Relaxed point defects in LaRuOsSi2 (Cmme)

Each is one defect in a periodic cell, named by the atoms that it adds and removes. Nearby atoms may have rearranged, and its site needn't be the most stable one. Unless it was free, the lattice is the bulk crystal's, which may come from another functional.

One La vacancy (La11Os12Ru12Si24), relaxed in r2SCAN:
59
Lattice="10.0067 0 0 -5.0034 -8.9773 0 0 0 -11.9703" pbc="T T T"
Ru -2.518 -8.965 -11.952
Ru 2.518 -8.965 -11.952
Ru -2.518 -5.997 -11.952
Ru 2.518 -5.997 -11.952
Ru 2.502 -2.992 -11.95
Ru 7.505 -2.992 -11.95
Si -1.41 -7.481 -10.487
Si 1.41 -7.481 -10.487
La 0 -4.496 -10.477
Si 3.627 -4.501 -10.472
Si 6.379 -4.501 -10.472
Si 1.376 -1.484 -10.472
La 5.003 -1.489 -10.477
Si 8.631 -1.484 -10.472
Os -2.511 -8.957 -8.996
Os 2.511 -8.957 -8.996
Os -2.511 -6.005 -8.996
Os 2.511 -6.005 -8.996
Os 2.502 -2.992 -8.993
Os 7.505 -2.992 -8.993
Si -3.624 -7.481 -7.494
La 0 -7.481 -7.478
Si 3.624 -7.481 -7.494
Si -1.424 -4.505 -7.497
Si 1.424 -4.505 -7.497
La 5.003 -4.477 -7.482
La 0 -1.508 -7.482
Si 3.579 -1.479 -7.497
Si 6.428 -1.479 -7.497
Ru -2.511 -8.97 -5.986
Ru 2.511 -8.97 -5.986
Ru -2.511 -5.992 -5.986
Ru 2.511 -5.992 -5.986
Ru 2.502 -2.992 -5.989
Ru 7.505 -2.992 -5.989
Si -1.397 -7.481 -4.495
Si 1.397 -7.481 -4.495
La 5.003 -7.481 -4.497
La 0 -4.494 -4.494
Si 3.591 -4.488 -4.491
Si 6.416 -4.488 -4.491
Si 1.413 -1.497 -4.491
La 5.003 -1.49 -4.494
Si 8.594 -1.497 -4.491
Os -2.507 -8.969 -2.993
Os 2.507 -8.969 -2.993
Os -2.507 -5.993 -2.993
Os 2.507 -5.993 -2.993
Os 2.502 -2.992 -2.986
Os 7.505 -2.992 -2.986
Si -3.622 -7.481 -1.483
La 0 -7.481 -1.49
Si 3.622 -7.481 -1.483
Si -1.426 -4.504 -1.473
Si 1.426 -4.504 -1.473
La 5.003 -4.481 -1.48
La 0 -1.504 -1.48
Si 3.577 -1.481 -1.473
Si 6.43 -1.481 -1.473

One Ru vacancy (La12Os12Ru11Si24), relaxed in r2SCAN:
59
Lattice="10.0067 0 0 -5.0034 -8.9773 0 0 0 -11.9703" pbc="T T T"
Si -1.492 -7.506 -10.505
Si 1.403 -7.488 -10.484
La 5.038 -7.499 -10.491
La 0 -4.489 -10.469
Si 3.62 -4.506 -10.474
Si 6.387 -4.471 -10.474
Si 1.492 -1.471 -10.505
La 4.969 -1.478 -10.491
Si 8.604 -1.489 -10.484
Os -2.512 -5.993 -8.985
Os 2.504 -5.99 -8.982
Os 2.512 -2.985 -8.985
Os 7.503 -2.988 -8.982
Os 2.502 0 -8.958
Os 7.505 0 -8.986
Si -3.622 -7.477 -7.464
La 0.008 -7.47 -7.474
Si 3.602 -7.482 -7.481
Si -1.41 -4.49 -7.484
Si 1.41 -4.487 -7.484
La 5.003 -4.489 -7.468
La -0.008 -1.508 -7.474
Si 3.622 -1.5 -7.464
Si 6.404 -1.495 -7.481
Ru -2.502 -5.986 -5.985
Ru 2.502 -5.986 -5.985
Ru 2.502 -2.992 -5.985
Ru 7.505 -2.991 -5.985
Ru 2.502 0 -5.985
Ru 7.505 0 -5.985
Si -1.381 -7.477 -4.506
Si 1.401 -7.482 -4.489
La 4.996 -7.47 -4.496
La 0 -4.489 -4.503
Si 3.594 -4.487 -4.486
Si 6.413 -4.49 -4.486
Si 1.381 -1.5 -4.506
La 5.011 -1.508 -4.496
Si 8.606 -1.495 -4.489
Os -2.492 -5.993 -2.985
Os 2.499 -5.99 -2.988
Os 2.492 -2.985 -2.985
Os 7.507 -2.988 -2.988
Os 2.502 0 -3.012
Os 7.505 0 -2.984
Si -3.511 -7.506 -1.465
La -0.035 -7.499 -1.479
Si 3.601 -7.488 -1.486
Si -1.384 -4.471 -1.496
Si 1.384 -4.506 -1.496
La 5.003 -4.489 -1.501
La 0.035 -1.478 -1.479
Si 3.511 -1.471 -1.465
Si 6.406 -1.489 -1.486
Ru -2.502 -5.959 0
Ru 2.502 -5.996 0
Ru 2.502 -3.019 0
Ru 7.505 -2.981 0
Ru 7.505 0 0

One Os vacancy (La12Os11Ru12Si24), relaxed in r2SCAN:
59
Lattice="10.0067 0 0 -5.0034 -8.9773 0 0 0 -11.9703" pbc="T T T"
Ru -2.515 -5.99 -11.962
Ru 2.503 -5.991 -11.965
Ru 2.515 -2.987 -11.962
Ru 7.503 -2.987 -11.965
Ru 7.505 0 -11.962
Si 1.398 -7.49 -10.472
La 5.048 -7.495 -10.465
La 0 -4.489 -10.499
Si 3.62 -4.513 -10.478
Si 6.387 -4.465 -10.478
La 4.959 -1.483 -10.465
Si 8.609 -1.488 -10.472
Si -1.517 -7.515 -10.445
Si 1.517 -1.462 -10.445
Os -2.502 -5.961 -8.978
Os 2.502 -6.001 -8.978
Os 2.502 -3.016 -8.978
Os 7.505 -2.977 -8.978
Os 7.505 0 -8.978
Si -3.486 -7.515 -7.51
La -0.044 -7.495 -7.491
Si 3.605 -7.49 -7.484
Si -1.383 -4.465 -7.477
Si 1.383 -4.513 -7.477
La 5.003 -4.489 -7.456
La 0.044 -1.483 -7.491
Si 3.486 -1.462 -7.51
Si 6.401 -1.488 -7.484
Ru -2.489 -5.99 -5.993
Ru 2.5 -5.991 -5.99
Ru 2.489 -2.987 -5.993
Ru 7.507 -2.987 -5.99
Ru 2.502 0 -5.958
Ru 7.505 0 -5.994
Si -1.379 -7.477 -4.476
Si 1.401 -7.482 -4.497
La 5 -7.47 -4.498
La 0 -4.489 -4.489
Si 3.592 -4.489 -4.498
Si 6.414 -4.488 -4.498
Si 1.379 -1.5 -4.476
La 5.007 -1.508 -4.498
Si 8.605 -1.496 -4.497
Os -2.502 -5.985 -2.993
Os 2.502 -5.988 -2.993
Os 2.502 -2.992 -2.993
Os 7.505 -2.99 -2.993
Os 2.502 0 -2.993
Os 7.505 0 -2.993
Si -3.625 -7.477 -1.51
La 0.004 -7.47 -1.487
Si 3.602 -7.482 -1.489
Si -1.411 -4.488 -1.487
Si 1.411 -4.489 -1.487
La 5.003 -4.489 -1.496
La -0.004 -1.508 -1.487
Si 3.625 -1.5 -1.51
Si 6.405 -1.496 -1.489
Ru 2.502 0 -0.027

One Si vacancy (La12Os12Ru12Si23), relaxed in r2SCAN:
59
Lattice="10.0067 0 0 -5.0034 -8.9773 0 0 0 -11.9703" pbc="T T T"
Ru 2.519 -3 -11.96
Ru 7.522 -2.985 -11.96
Ru -2.501 -5.985 -11.94
Ru 2.503 0 -11.94
Si 1.54 -7.481 -10.464
La 4.993 -7.481 -10.507
La -0.03 -4.526 -10.482
Si 3.647 -4.481 -10.481
La 4.974 -1.459 -10.482
Si 8.65 -1.504 -10.481
Si 6.453 -4.5 -10.449
Si 1.45 -1.485 -10.449
Os -2.458 -8.717 -9.036
Os -2.458 -6.245 -9.036
Os 2.557 -5.971 -8.969
Os 2.53 -2.993 -8.979
Os 7.534 -2.992 -8.979
Os 7.561 -0.014 -8.969
La 0.055 -7.481 -7.479
Si 3.632 -7.481 -7.46
Si -1.409 -4.541 -7.529
Si 1.421 -4.488 -7.48
La 5.041 -4.484 -7.495
La 0.038 -1.501 -7.495
Si 6.424 -1.497 -7.48
Si 3.594 -1.444 -7.529
Si -3.725 -7.481 -7.39
Ru -2.51 -8.973 -6.009
Ru -2.51 -5.989 -6.009
Ru 2.519 -5.981 -5.982
Ru 2.52 -2.975 -6.002
Ru 7.523 -3.01 -6.002
Ru 7.523 -0.004 -5.982
Si -1.378 -7.481 -4.52
Si 1.409 -7.481 -4.488
La 0.017 -4.487 -4.505
Si 3.609 -4.481 -4.489
Si 6.415 -4.49 -4.497
Si 1.412 -1.495 -4.497
La 5.021 -1.498 -4.505
Si 8.613 -1.504 -4.489
La 4.998 -7.481 -4.45
Os -2.471 -8.975 -3.009
Os -2.471 -5.988 -3.009
Os 2.497 -5.977 -2.988
Os 2.509 -2.988 -2.99
Os 7.512 -2.997 -2.99
Os 7.501 -0.008 -2.988
Si -3.537 -7.481 -1.483
Si 3.596 -7.481 -1.5
Si -1.409 -4.491 -1.48
Si 1.404 -4.481 -1.488
La 5.049 -4.512 -1.467
La 0.045 -1.473 -1.467
Si 3.594 -1.494 -1.48
Si 6.407 -1.504 -1.488
La -0.045 -7.481 -1.442
Ru 2.525 -5.975 0.001
Ru 7.528 -0.009 0.001
